Relaxed structures: I4/mmm TiAl3(001) on P6/mmm ThIr5(0001)

5 cells of TiAl3(001) on 3 of ThIr5(0001), with [110] along [11-20]; the film is strained by +1.7% and −2.1% in the plane and +0.1% along its normal. The learned potential PET-MAD placed the film on the substrate, for up to three pairs of terminations. DFT then relaxed up to 6 Å on each side of the interface, with the rest of the substrate held and the rest of the film rigid, and the same atoms of each slab alone.

The interface (45 Al, 45 Ir, 9 Th and 15 Ti atoms), relaxed in r2SCAN+rVV10:
114
Lattice="5.281 0 0 -2.6405 13.7206 0 0 0 38.4" pbc="T T F"
Ir 2.704 1.905 7.445
Ir 0.062 2.667 7.445
Ir 0.064 6.479 7.445
Ir 2.702 7.24 7.445
Ir 2.704 11.052 7.445
Ir 0.062 11.813 7.445
Th 2.648 4.569 7.82
Th 0.007 9.143 7.82
Th -2.633 13.716 7.82
Ir 2.478 -0.001 9.556
Ir -0.162 4.572 9.556
Ir 2.478 9.146 9.556
Ir 4.099 2.098 9.71
Ir 1.458 2.472 9.71
Ir 1.459 6.671 9.71
Ir -1.182 7.046 9.71
Ir -1.182 11.245 9.71
Ir 1.458 11.619 9.71
Ir 2.655 1.447 11.779
Ir 0.015 3.121 11.779
Ir 0.014 6.02 11.779
Ir 2.656 7.695 11.779
Ir 2.655 10.594 11.779
Ir 0.015 12.268 11.779
Th 2.663 4.563 12.062
Th 0.022 9.136 12.062
Th -2.618 13.71 12.062
Ir -1.248 6.911 13.909
Ir -1.245 11.371 13.911
Ir 4.012 2.228 13.98
Ir 1.371 2.335 13.979
Ir 1.376 6.794 13.956
Ir 1.378 11.491 13.951
Ir -0.034 4.581 14.102
Ir 2.587 9.143 14.108
Ir -0.036 13.703 14.107
Th 0.002 9.135 15.945
Th -0.002 0.098 16.029
Th 2.639 4.475 16.03
Ir 2.76 7.342 16.116
Ir 2.754 10.958 16.117
Ir 2.649 1.548 16.196
Ir 0.009 3.023 16.196
Ir -0.004 6.257 16.201
Ir 0.006 12.01 16.202
Ir 2.473 9.146 17.886
Ir -0.232 4.63 18.331
Ir -0.23 13.657 18.319
Ir 3.986 2.169 18.383
Ir 1.345 2.398 18.386
Ir 1.52 6.646 18.404
Ir 1.518 11.64 18.413
Ir -1.175 7.165 18.531
Ir -1.18 11.127 18.534
Al 0.342 9.145 19.194
Ti 0.032 0.275 19.462
Ti 2.673 4.289 19.468
Ti 3.017 9.149 20.3
Al 2.674 1.274 20.425
Al 0.035 3.289 20.429
Ti 0.104 6.249 20.454
Ti 0.103 12.041 20.458
Al 2.752 6.586 20.696
Al 2.752 11.708 20.704
Al 1.41 5.026 22.543
Al 1.409 13.268 22.546
Al 1.412 2.291 22.623
Al 4.052 2.284 22.62
Al 4.074 5.026 22.556
Al -1.182 7.788 22.621
Al 1.42 7.81 22.575
Al -1.182 10.504 22.623
Al 1.419 10.483 22.578
Al -1.207 13.27 22.554
Al 0.108 0.897 24.68
Ti 2.748 0.929 24.652
Ti 0.108 3.646 24.653
Al 2.749 3.677 24.68
Al 0.113 6.399 24.682
Ti 2.753 6.396 24.684
Ti 0.12 9.146 24.669
Al 2.758 9.147 24.689
Al 0.114 11.895 24.683
Ti 2.754 11.897 24.684
Al 1.43 2.287 26.805
Al 4.072 2.287 26.803
Al 1.431 5.031 26.803
Al 4.071 5.031 26.805
Al -1.209 7.775 26.803
Al 1.43 7.776 26.805
Al -1.21 10.52 26.805
Al 1.431 10.519 26.803
Al -1.209 13.263 26.803
Al 1.43 13.264 26.805
Al 2.748 0.916 28.895
Al 0.108 3.66 28.895
Al 2.748 6.404 28.895
Al 0.108 9.148 28.895
Al 2.748 11.892 28.895
Ti 0.11 0.914 28.95
Ti 2.75 3.658 28.95
Ti 0.11 6.402 28.95
Ti 2.75 9.146 28.95
Ti 0.11 11.89 28.95
Al 1.429 2.289 30.994
Al 4.069 2.291 30.997
Al 1.428 5.035 30.997
Al 4.069 5.033 30.994
Al -1.212 7.78 30.997
Al 1.429 7.777 30.994
Al -1.212 10.521 30.994
Al 1.428 10.524 30.997
Al -1.212 13.268 30.997
Al 1.429 13.265 30.994

The strained slab of I4/mmm TiAl3(001) alone (45 Al and 15 Ti atoms), relaxed in r2SCAN+rVV10:
60
Lattice="5.281 0 0 -2.6405 13.7206 0 0 0 24" pbc="T T F"
Ti 0.118 0.919 6.748
Al 2.758 0.919 6.659
Al 0.117 3.663 6.659
Ti 2.758 3.663 6.748
Ti 0.117 6.407 6.748
Al 2.758 6.407 6.659
Al 0.118 9.151 6.659
Ti 2.758 9.151 6.748
Ti 0.117 11.895 6.748
Al 2.757 11.895 6.659
Al 1.438 2.291 8.837
Al 4.079 2.291 8.838
Al 1.438 5.035 8.838
Al 4.079 5.035 8.837
Al -1.202 7.779 8.838
Al 1.438 7.779 8.837
Al -1.203 10.523 8.837
Al 1.438 10.524 8.838
Al -1.203 13.268 8.838
Al 1.438 13.267 8.837
Al 0.118 0.919 10.956
Ti 2.758 0.919 11.008
Ti 0.118 3.663 11.008
Al 2.758 3.663 10.956
Al 0.118 6.407 10.956
Ti 2.759 6.407 11.008
Ti 0.118 9.151 11.008
Al 2.758 9.151 10.956
Al 0.118 11.895 10.956
Ti 2.758 11.895 11.008
Al 1.438 2.292 13.129
Al 4.079 2.291 13.127
Al 1.439 5.035 13.127
Al 4.078 5.036 13.129
Al -1.202 7.779 13.127
Al 1.438 7.78 13.129
Al -1.203 10.524 13.129
Al 1.439 10.524 13.127
Al -1.202 13.268 13.127
Al 1.438 13.268 13.129
Al 2.756 0.92 15.219
Al 0.115 3.664 15.219
Al 2.756 6.408 15.219
Al 0.115 9.152 15.219
Al 2.756 11.896 15.219
Ti 0.117 0.918 15.274
Ti 2.758 3.662 15.274
Ti 0.117 6.406 15.274
Ti 2.758 9.15 15.274
Ti 0.117 11.895 15.274
Al 1.437 2.293 17.318
Al 4.077 2.295 17.321
Al 1.436 5.04 17.321
Al 4.077 5.037 17.318
Al -1.205 7.784 17.321
Al 1.437 7.781 17.318
Al -1.204 10.525 17.318
Al 1.436 10.528 17.321
Al -1.205 13.272 17.321
Al 1.437 13.269 17.318

The interface (45 Al, 45 Ir, 9 Th and 15 Ti atoms), relaxed in r2SCAN+rVV10:
114
Lattice="5.281 0 0 -2.6405 13.7206 0 0 0 38.4" pbc="T T F"
Ir 2.704 1.905 7.473
Ir 0.062 2.667 7.473
Ir 0.064 6.479 7.473
Ir 2.702 7.24 7.473
Ir 2.704 11.052 7.473
Ir 0.062 11.813 7.473
Th 2.648 4.569 7.848
Th 0.007 9.143 7.848
Th -2.633 13.716 7.848
Ir 2.478 -0.001 9.585
Ir -0.162 4.572 9.585
Ir 2.478 9.146 9.585
Ir 4.099 2.098 9.738
Ir 1.458 2.472 9.739
Ir 1.459 6.671 9.738
Ir -1.182 7.046 9.739
Ir -1.182 11.245 9.738
Ir 1.458 11.619 9.739
Ir 2.655 1.447 11.807
Ir 0.015 3.121 11.807
Ir 0.014 6.02 11.807
Ir 2.656 7.695 11.807
Ir 2.655 10.594 11.807
Ir 0.015 12.268 11.807
Th 2.663 4.563 12.09
Th 0.022 9.136 12.09
Th -2.618 13.71 12.09
Ir 4.088 2.177 13.927
Ir 1.447 2.383 13.915
Ir 1.361 6.801 13.958
Ir 1.357 11.479 13.967
Ir 2.586 -0.001 14.115
Ir -0.059 4.562 14.113
Ir -1.276 6.941 14.072
Ir 2.561 9.14 14.089
Ir -1.28 11.341 14.072
Th 2.704 4.673 15.979
Th -2.58 13.595 15.991
Ir 2.747 1.796 16.137
Ir 0.139 2.759 16.131
Ir 0.164 6.188 16.215
Ir 2.442 7.633 16.243
Ir 2.443 10.632 16.247
Ir 0.145 12.115 16.222
Th -0.173 9.151 16.288
Ir 2.368 0.115 18.121
Ir -0.285 4.439 18.074
Ir 4.348 1.857 18.314
Ir 1.703 2.716 18.344
Ir 3.94 6.866 18.277
Ir -1.342 11.384 18.299
Ir 2.117 9.123 18.429
Ir 1.358 6.468 18.597
Ir 1.342 11.75 18.592
Al 2.913 4.679 19.537
Al -2.454 13.552 19.469
Al 0.184 10.285 20.115
Al 0.159 7.753 20.229
Al 2.867 2.017 20.383
Al 0.233 2.352 20.416
Al 0.2 5.025 20.387
Al 2.856 7.724 20.351
Al 2.869 10.516 20.367
Al 0.047 13.008 20.387
Ti 1.545 6.336 22.334
Ti -1.079 9.072 22.337
Ti 1.521 11.81 22.341
Ti 1.525 0.795 22.371
Al 4.176 0.827 22.428
Al 1.547 3.584 22.433
Ti 4.174 3.617 22.367
Al -1.098 6.34 22.425
Al 1.544 9.077 22.425
Al -1.119 11.787 22.486
Al 0.219 2.212 24.513
Al 2.861 2.204 24.516
Al 0.223 4.96 24.505
Al 2.866 4.957 24.508
Al 0.214 7.696 24.511
Al 2.851 7.694 24.515
Al 0.21 10.436 24.517
Al 2.843 10.436 24.524
Al -2.423 13.183 24.516
Al 0.221 13.177 24.51
Ti 4.176 0.834 26.633
Ti 1.536 3.578 26.633
Ti -1.105 6.322 26.633
Ti 1.536 9.066 26.633
Ti -1.105 11.81 26.633
Al 1.533 0.835 26.696
Al 4.174 3.579 26.696
Al 1.533 6.323 26.696
Al -1.107 9.067 26.696
Al 1.533 11.811 26.696
Al 0.21 2.206 28.836
Al 2.854 2.205 28.836
Al 0.213 4.949 28.836
Al 2.851 4.95 28.836
Al 0.21 7.694 28.836
Al 2.854 7.693 28.836
Al 0.213 10.437 28.836
Al 2.851 10.438 28.836
Al -2.428 13.181 28.836
Al 0.21 13.182 28.836
Ti 1.529 0.831 30.888
Ti 4.17 3.575 30.888
Ti 1.529 6.319 30.888
Ti -1.111 9.063 30.888
Ti 1.529 11.807 30.888
Al 4.169 0.831 30.988
Al 1.529 3.575 30.988
Al -1.112 6.319 30.988
Al 1.528 9.063 30.988
Al -1.112 11.807 30.988

The strained slab of I4/mmm TiAl3(001) alone (45 Al and 15 Ti atoms), relaxed in r2SCAN+rVV10:
60
Lattice="5.281 0 0 -2.6405 13.7206 0 0 0 24" pbc="T T F"
Al 0.186 2.165 6.696
Al 2.827 2.164 6.696
Al 0.186 4.908 6.696
Al 2.827 4.909 6.696
Al 0.186 7.653 6.696
Al 2.827 7.652 6.696
Al 0.186 10.397 6.696
Al 2.826 10.397 6.696
Al -2.454 13.141 6.696
Al 0.186 13.141 6.696
Ti 1.506 0.792 8.697
Ti 4.147 3.537 8.697
Ti 1.506 6.281 8.697
Ti -1.135 9.025 8.697
Ti 1.506 11.769 8.697
Al 4.147 0.793 8.795
Al 1.506 3.537 8.795
Al -1.134 6.281 8.795
Al 1.506 9.025 8.795
Al -1.134 11.769 8.795
Al 0.186 2.165 10.853
Al 2.826 2.165 10.854
Al 0.185 4.909 10.854
Al 2.826 4.909 10.853
Al 0.186 7.653 10.853
Al 2.826 7.653 10.854
Al 0.185 10.397 10.854
Al 2.826 10.397 10.853
Al -2.455 13.141 10.854
Al 0.186 13.141 10.853
Al 1.504 0.793 13.03
Ti 4.147 0.792 12.967
Ti 1.507 3.537 12.967
Al 4.144 3.537 13.03
Ti -1.134 6.281 12.967
Al 1.504 6.281 13.03
Al -1.137 9.025 13.03
Ti 1.506 9.025 12.967
Ti -1.134 11.769 12.967
Al 1.504 11.77 13.03
Al 0.181 2.164 15.17
Al 2.824 2.164 15.17
Al 0.184 4.908 15.17
Al 2.821 4.909 15.17
Al 0.181 7.653 15.17
Al 2.824 7.652 15.17
Al 0.184 10.396 15.17
Al 2.821 10.397 15.17
Al -2.457 13.14 15.17
Al 0.181 13.141 15.17
Ti 1.5 0.79 17.222
Ti 4.141 3.534 17.222
Ti 1.5 6.278 17.222
Ti -1.141 9.022 17.222
Ti 1.5 11.766 17.222
Al 4.14 0.79 17.322
Al 1.499 3.534 17.322
Al -1.141 6.278 17.322
Al 1.499 9.022 17.322
Al -1.141 11.766 17.322

The interface (45 Al, 45 Ir, 9 Th and 15 Ti atoms), relaxed in r2SCAN+rVV10:
114
Lattice="5.281 0 0 -2.6405 13.7206 0 0 0 38.4" pbc="T T F"
Ir 2.689 0.003 7.471
Ir 1.291 2.237 7.471
Ir 3.94 2.328 7.472
Ir 0.048 4.576 7.471
Ir 3.932 6.811 7.471
Ir 1.299 6.902 7.472
Ir 2.689 9.15 7.471
Ir 1.291 11.384 7.471
Ir -1.342 11.475 7.472
Ir 2.642 1.521 9.562
Ir -0.001 3.05 9.562
Th 2.646 4.567 9.582
Ir 0.001 6.094 9.562
Ir 2.64 7.623 9.562
Th 0.006 9.141 9.582
Ir 2.642 10.668 9.562
Ir -0.001 12.197 9.562
Th -2.635 13.714 9.582
Ir 2.875 0.003 11.721
Ir 1.202 2.084 11.716
Ir 3.843 2.495 11.72
Ir 0.235 4.576 11.721
Ir 3.842 6.657 11.716
Ir 1.203 7.069 11.72
Ir 2.875 9.15 11.721
Ir 1.202 11.231 11.716
Ir -1.438 11.642 11.72
Th 0.008 0.007 13.655
Th 2.654 4.574 13.704
Th 0.005 9.141 13.653
Ir 2.625 1.627 13.918
Ir 2.65 7.521 13.918
Ir 2.629 10.681 13.9
Ir 0.012 12.187 13.9
Ir 0.019 3.021 13.964
Ir 0 6.126 13.963
Ir 2.705 0.014 15.964
Ir 2.701 9.14 15.963
Ir 1.312 11.405 16.047
Ir -1.329 11.469 16.037
Ir 1.305 2.239 16.124
Ir 3.926 2.335 16.115
Ir 0.045 4.576 16.081
Ir 3.927 6.82 16.123
Ir 1.306 6.91 16.114
Th 0 9.35 17.497
Th 2.644 13.521 17.499
Th 2.635 4.576 17.58
Ir -0.021 2.372 18.456
Ir -0.012 6.779 18.455
Ir 2.636 10.323 18.459
Ir -0.001 12.549 18.458
Ir 2.625 1.833 18.654
Ir 2.631 7.321 18.653
Al -1.327 11.437 20.231
Al 1.314 11.438 20.233
Al 1.319 0.441 20.265
Al 3.95 0.446 20.258
Al 1.311 3.23 20.345
Al 1.316 5.922 20.346
Al -1.332 8.71 20.258
Al 1.318 8.711 20.264
Al 3.939 3.232 20.352
Al 3.943 5.924 20.351
Ti -0.007 10.034 22.337
Ti 2.632 12.842 22.337
Al -0.011 1.839 22.418
Ti 2.63 1.808 22.374
Ti -0.01 4.577 22.387
Al 2.629 4.577 22.435
Al -0.01 7.315 22.418
Ti 2.631 7.346 22.374
Al 2.634 10.092 22.401
Al -0.008 12.783 22.401
Al 1.311 0.458 24.503
Al 3.951 0.458 24.501
Al 1.31 3.198 24.52
Al 3.951 3.198 24.52
Al 1.31 5.957 24.52
Al 3.951 5.957 24.519
Al -1.329 8.697 24.503
Al 1.312 8.697 24.501
Al -1.329 11.438 24.505
Al 1.312 11.438 24.507
Ti -0.009 1.833 26.632
Ti 2.632 4.577 26.632
Ti -0.009 7.321 26.632
Ti 2.632 10.066 26.632
Ti -0.009 12.81 26.632
Al 2.629 1.834 26.695
Al -0.011 4.578 26.695
Al 2.629 7.322 26.695
Al -0.011 10.066 26.695
Al 2.629 12.81 26.695
Al 1.309 0.46 28.835
Al 3.947 0.461 28.835
Al 1.306 3.205 28.835
Al 3.95 3.204 28.835
Al 1.309 5.949 28.835
Al 3.947 5.949 28.835
Al -1.331 8.693 28.835
Al 1.306 8.693 28.835
Al -1.334 11.437 28.835
Al 1.309 11.437 28.835
Ti 2.625 1.83 30.887
Ti -0.015 4.574 30.887
Ti 2.625 7.319 30.887
Ti -0.015 10.063 30.887
Ti 2.625 12.807 30.887
Al -0.016 1.83 30.987
Al 2.625 4.574 30.987
Al -0.016 7.319 30.987
Al 2.624 10.063 30.987
Al -0.016 12.807 30.987
